Relaxed structures: P63/mmc BN(0001) on Pnma ThS2(100)

14 cells of BN(0001) on 2 of ThS2(100), with [1-100] along [010]; the film is strained by −1.1% and −1.5% in the plane and −0.7% along its normal. The learned potential PET-MAD placed the film on the substrate, for up to three pairs of terminations. DFT then relaxed up to 6 Å on each side of the interface, with the rest of the substrate held and the rest of the film rigid, and the same atoms of each slab alone.

The interface (84 B, 84 N, 56 S and 28 Th atoms), relaxed in r2SCAN+rVV10:
252
Lattice="4.2853 0 0 0 17.2484 0 0 0 57.6" pbc="T T F"
S 1.071 6.883 6.537
S 1.071 15.507 6.537
S 3.212 4.222 7.061
S 3.212 12.846 7.061
Th 3.212 7.221 8.134
Th 3.212 15.845 8.134
Th 1.069 3.412 8.469
Th 1.069 12.036 8.469
S 1.073 0.678 8.728
S 1.073 9.302 8.728
S 1.069 5.776 9.909
S 1.069 14.4 9.909
S 3.212 2.836 10.414
S 3.212 11.46 10.414
S 3.215 8.03 10.968
S 3.215 16.654 10.968
Th 1.072 1.033 11.793
Th 1.072 9.658 11.793
Th 3.214 5.377 11.962
Th 3.214 14.001 11.962
S 1.071 3.708 12.658
S 1.071 12.332 12.658
S 1.071 7.197 13.465
S 1.071 15.821 13.465
S 3.214 1.428 13.883
S 3.214 10.052 13.883
S 3.214 4.916 14.69
S 3.214 13.54 14.69
Th 1.071 3.29 15.485
Th 3.214 7.602 15.497
Th 1.071 11.915 15.485
Th 3.214 16.227 15.497
S 1.071 0.604 16.292
S 1.071 9.228 16.292
S 1.071 5.74 17.099
S 1.071 14.364 17.099
S 3.214 2.884 17.518
S 3.214 11.508 17.518
S 3.214 8.02 18.325
S 3.214 16.645 18.325
Th 1.071 1.022 19.12
Th 3.214 5.334 19.132
Th 1.071 9.646 19.12
Th 3.214 13.958 19.132
S 1.071 3.708 19.927
S 1.071 12.332 19.927
S 1.071 7.197 20.734
S 1.071 15.821 20.734
S 3.214 1.428 21.152
S 3.214 10.052 21.152
S 3.214 4.916 21.959
S 3.214 13.54 21.959
Th 1.071 3.29 22.755
Th 3.214 7.602 22.766
Th 1.071 11.915 22.755
Th 3.214 16.227 22.766
S 1.071 0.604 23.562
S 1.071 9.228 23.562
S 1.071 5.74 24.368
S 1.071 14.364 24.368
S 3.214 2.884 24.787
S 3.214 11.508 24.787
S 3.214 8.02 25.594
S 3.214 16.645 25.594
Th 1.071 1.041 26.323
Th 1.071 9.669 26.326
Th 3.213 5.33 26.472
Th 3.213 13.954 26.471
S 1.07 3.706 27.279
S 1.07 12.328 27.279
S 1.069 7.172 27.876
S 1.07 15.801 27.871
S 3.213 1.436 28.374
S 3.212 10.061 28.381
S 3.211 13.615 29.442
S 3.212 4.988 29.465
Th 3.21 7.687 29.82
Th 3.211 16.308 29.819
Th 1.067 2.934 30.111
Th 1.067 11.578 30.127
S 1.067 8.669 31.133
S 1.068 17.231 31.164
S 3.21 2.711 31.686
S 3.209 11.417 31.717
N 0.839 5.795 34.399
B 2.268 5.796 34.436
B 0.125 7.033 34.424
N 2.981 7.034 34.37
B 0.123 4.566 34.549
N 0.838 8.261 34.535
B 2.266 8.266 34.516
N 2.981 4.57 34.569
N 0.838 15.655 34.642
B 2.266 15.656 34.649
N 0.838 0.875 34.738
B 2.266 0.877 34.741
N 0.839 3.341 34.683
B 2.267 3.338 34.695
B 0.123 9.492 34.655
N 2.981 9.489 34.662
N 0.838 13.187 34.735
B 0.124 14.42 34.677
N 2.981 14.419 34.659
B 0.124 16.892 34.677
N 2.981 16.891 34.661
B 0.121 2.108 34.756
N 2.981 2.109 34.816
N 0.839 10.72 34.762
B 2.266 10.722 34.767
B 0.121 11.953 34.796
B 2.267 13.185 34.756
N 2.98 11.955 34.858
B 0.83 5.818 37.842
N 2.257 5.818 37.833
N 0.114 7.051 37.834
B 2.973 7.05 37.844
B 2.973 2.123 37.95
B 0.83 3.355 37.917
N 2.257 3.355 37.921
N 0.114 4.586 37.87
B 2.972 4.586 37.873
B 0.83 8.282 37.878
N 2.257 8.281 37.875
N 0.114 9.512 37.931
B 2.973 9.513 37.929
B 0.83 0.891 37.965
N 2.258 0.89 37.969
N 0.115 2.123 37.956
B 0.83 10.744 37.97
N 2.257 10.744 37.976
N 0.115 11.977 37.993
B 2.973 11.976 37.987
B 0.83 13.209 37.986
N 2.257 13.209 37.987
N 0.115 14.441 37.969
B 2.973 14.441 37.973
B 0.83 15.674 37.964
N 2.257 15.674 37.961
N 0.115 16.906 37.964
B 2.973 16.906 37.965
N 0.831 0.888 41.195
B 2.258 0.888 41.195
B 0.115 2.12 41.195
N 2.974 2.12 41.195
N 0.831 3.352 41.195
B 2.258 3.353 41.195
B 0.115 4.585 41.195
N 2.974 4.584 41.195
N 0.831 5.816 41.195
B 2.258 5.817 41.195
B 0.115 7.049 41.195
N 2.974 7.048 41.195
N 0.831 8.28 41.195
B 2.258 8.281 41.195
B 0.115 9.513 41.195
N 2.974 9.512 41.195
N 0.831 10.744 41.195
B 2.258 10.745 41.195
B 0.115 11.977 41.195
N 2.974 11.976 41.195
N 0.831 13.208 41.195
B 2.258 13.209 41.195
B 0.115 14.441 41.195
N 2.974 14.441 41.195
N 0.831 15.672 41.195
B 2.258 15.673 41.195
B 0.115 16.905 41.195
N 2.974 16.904 41.195
B 0.825 0.896 44.405
N 2.252 0.896 44.406
N 0.109 2.128 44.406
B 2.968 2.128 44.405
B 0.825 3.361 44.405
N 2.252 3.36 44.406
N 0.109 4.593 44.406
B 2.968 4.593 44.405
B 0.825 5.825 44.405
N 2.252 5.824 44.406
N 0.109 7.057 44.406
B 2.968 7.057 44.405
B 0.825 8.289 44.405
N 2.252 8.289 44.406
N 0.109 9.521 44.406
B 2.968 9.521 44.405
B 0.825 10.753 44.405
N 2.252 10.753 44.406
N 0.109 11.985 44.406
B 2.968 11.985 44.405
B 0.825 13.217 44.405
N 2.252 13.217 44.406
N 0.109 14.449 44.406
B 2.968 14.449 44.405
B 0.825 15.681 44.405
N 2.252 15.681 44.406
N 0.109 16.913 44.406
B 2.968 16.913 44.405
N 0.828 0.876 47.733
B 2.254 0.876 47.734
B 0.112 2.108 47.734
N 2.97 2.108 47.733
N 0.828 3.341 47.733
B 2.254 3.341 47.734
B 0.112 4.572 47.734
N 2.97 4.572 47.733
N 0.828 5.805 47.733
B 2.254 5.805 47.734
B 0.112 7.037 47.734
N 2.97 7.037 47.733
N 0.828 8.269 47.733
B 2.254 8.269 47.734
B 0.112 9.501 47.734
N 2.97 9.501 47.733
N 0.828 10.733 47.733
B 2.254 10.733 47.734
B 0.112 11.965 47.734
N 2.97 11.965 47.733
N 0.828 13.197 47.733
B 2.254 13.197 47.734
B 0.112 14.429 47.734
N 2.97 14.429 47.733
N 0.828 15.661 47.733
B 2.254 15.661 47.734
B 0.112 16.893 47.734
N 2.97 16.893 47.733
B 0.832 0.891 51.028
N 2.259 0.891 51.025
N 0.116 2.123 51.025
B 2.974 2.123 51.028
B 0.832 3.355 51.028
N 2.259 3.355 51.025
N 0.116 4.587 51.025
B 2.974 4.587 51.028
B 0.832 5.819 51.028
N 2.259 5.819 51.025
N 0.116 7.051 51.025
B 2.974 7.051 51.028
B 0.832 8.283 51.028
N 2.259 8.283 51.025
N 0.116 9.515 51.025
B 2.974 9.515 51.028
B 0.832 10.747 51.028
N 2.259 10.747 51.025
N 0.116 11.979 51.025
B 2.974 11.979 51.028
B 0.832 13.211 51.028
N 2.259 13.211 51.025
N 0.116 14.443 51.025
B 2.974 14.443 51.028
B 0.832 15.675 51.028
N 2.259 15.675 51.025
N 0.116 16.907 51.025
B 2.974 16.907 51.028

The strained slab of P63/mmc BN(0001) alone (84 B and 84 N atoms), relaxed in r2SCAN+rVV10:
168
Lattice="4.2853 0 0 0 17.2484 0 0 0 30.24" pbc="T T F"
N 2.967 4.582 6.749
N 0.824 5.819 6.704
B 2.252 5.818 6.719
B 0.11 7.055 6.744
N 2.967 7.054 6.73
B 0.11 4.583 6.763
N 0.825 8.289 6.821
B 2.253 8.287 6.831
B 2.253 3.35 6.865
N 0.825 3.35 6.856
B 0.112 2.123 7.004
N 2.969 2.121 7
B 0.111 9.518 6.963
N 2.968 9.518 6.958
B 2.254 0.894 7.149
N 0.826 10.745 7.11
B 2.254 10.745 7.11
N 0.826 0.895 7.15
B 0.111 11.974 7.242
N 2.969 11.974 7.245
N 0.826 13.207 7.34
B 2.254 13.207 7.334
B 2.254 15.678 7.35
B 0.112 16.913 7.272
N 2.969 16.912 7.276
B 0.112 14.443 7.372
N 2.969 14.442 7.378
N 0.826 15.679 7.356
N 0.122 4.607 10.208
B 2.98 4.607 10.215
B 0.837 5.84 10.183
N 2.264 5.84 10.173
N 0.121 7.074 10.195
B 2.979 7.073 10.204
B 0.837 3.376 10.289
N 2.265 3.375 10.286
B 0.837 8.305 10.27
N 2.264 8.306 10.267
N 0.122 2.145 10.382
B 2.981 2.146 10.381
N 0.121 9.535 10.362
B 2.979 9.535 10.361
B 0.838 0.915 10.467
N 2.265 0.915 10.47
B 0.837 10.765 10.451
N 2.264 10.765 10.454
N 0.122 11.997 10.525
B 2.98 11.997 10.521
N 0.123 16.931 10.536
B 2.981 16.931 10.531
B 0.837 13.23 10.564
N 2.264 13.23 10.569
N 0.122 14.464 10.584
B 2.979 14.464 10.58
B 0.837 15.698 10.569
N 2.265 15.698 10.573
N 0.839 0.916 13.741
B 2.266 0.916 13.741
B 0.123 2.148 13.741
N 2.982 2.148 13.741
N 0.839 3.38 13.741
B 2.266 3.38 13.741
B 0.123 4.612 13.741
N 2.982 4.612 13.741
N 0.839 5.844 13.741
B 2.266 5.844 13.741
B 0.123 7.076 13.741
N 2.982 7.076 13.741
N 0.839 8.308 13.741
B 2.266 8.308 13.741
B 0.123 9.54 13.741
N 2.982 9.54 13.741
N 0.839 10.772 13.741
B 2.266 10.772 13.741
B 0.123 12.004 13.741
N 2.982 12.004 13.741
N 0.839 13.236 13.741
B 2.266 13.236 13.741
B 0.123 14.468 13.741
N 2.982 14.468 13.741
N 0.839 15.7 13.741
B 2.266 15.7 13.741
B 0.123 16.932 13.741
N 2.982 16.932 13.741
B 0.833 0.924 16.951
N 2.26 0.924 16.952
N 0.117 2.156 16.952
B 2.976 2.156 16.951
B 0.833 3.388 16.951
N 2.26 3.388 16.952
N 0.117 4.62 16.952
B 2.976 4.62 16.951
B 0.833 5.852 16.951
N 2.26 5.852 16.952
N 0.117 7.084 16.952
B 2.976 7.084 16.951
B 0.833 8.316 16.951
N 2.26 8.316 16.952
N 0.117 9.548 16.952
B 2.976 9.548 16.951
B 0.833 10.78 16.951
N 2.26 10.78 16.952
N 0.117 12.012 16.952
B 2.976 12.012 16.951
B 0.833 13.244 16.951
N 2.26 13.244 16.952
N 0.117 14.476 16.952
B 2.976 14.476 16.951
B 0.833 15.708 16.951
N 2.26 15.708 16.952
N 0.117 16.94 16.952
B 2.976 16.94 16.951
N 0.835 0.904 20.279
B 2.262 0.904 20.28
B 0.12 2.136 20.28
N 2.978 2.136 20.279
N 0.835 3.368 20.279
B 2.262 3.368 20.28
B 0.12 4.6 20.28
N 2.978 4.6 20.279
N 0.835 5.832 20.279
B 2.262 5.832 20.28
B 0.12 7.064 20.28
N 2.978 7.064 20.279
N 0.835 8.296 20.279
B 2.262 8.296 20.28
B 0.12 9.528 20.28
N 2.978 9.528 20.279
N 0.835 10.76 20.279
B 2.262 10.76 20.28
B 0.12 11.992 20.28
N 2.978 11.992 20.279
N 0.835 13.224 20.279
B 2.262 13.224 20.28
B 0.12 14.456 20.28
N 2.978 14.456 20.279
N 0.835 15.688 20.279
B 2.262 15.688 20.28
B 0.12 16.92 20.28
N 2.978 16.92 20.279
B 0.839 0.918 23.574
N 2.266 0.919 23.571
N 0.124 2.151 23.571
B 2.982 2.15 23.574
B 0.839 3.382 23.574
N 2.266 3.383 23.571
N 0.124 4.614 23.571
B 2.982 4.614 23.574
B 0.839 5.847 23.574
N 2.266 5.847 23.571
N 0.124 7.079 23.571
B 2.982 7.079 23.574
B 0.839 8.31 23.574
N 2.266 8.311 23.571
N 0.124 9.543 23.571
B 2.982 9.543 23.574
B 0.839 10.775 23.574
N 2.266 10.775 23.571
N 0.124 12.007 23.571
B 2.982 12.007 23.574
B 0.839 13.239 23.574
N 2.266 13.239 23.571
N 0.124 14.471 23.571
B 2.982 14.471 23.574
B 0.839 15.703 23.574
N 2.266 15.703 23.571
N 0.124 16.935 23.571
B 2.982 16.935 23.574
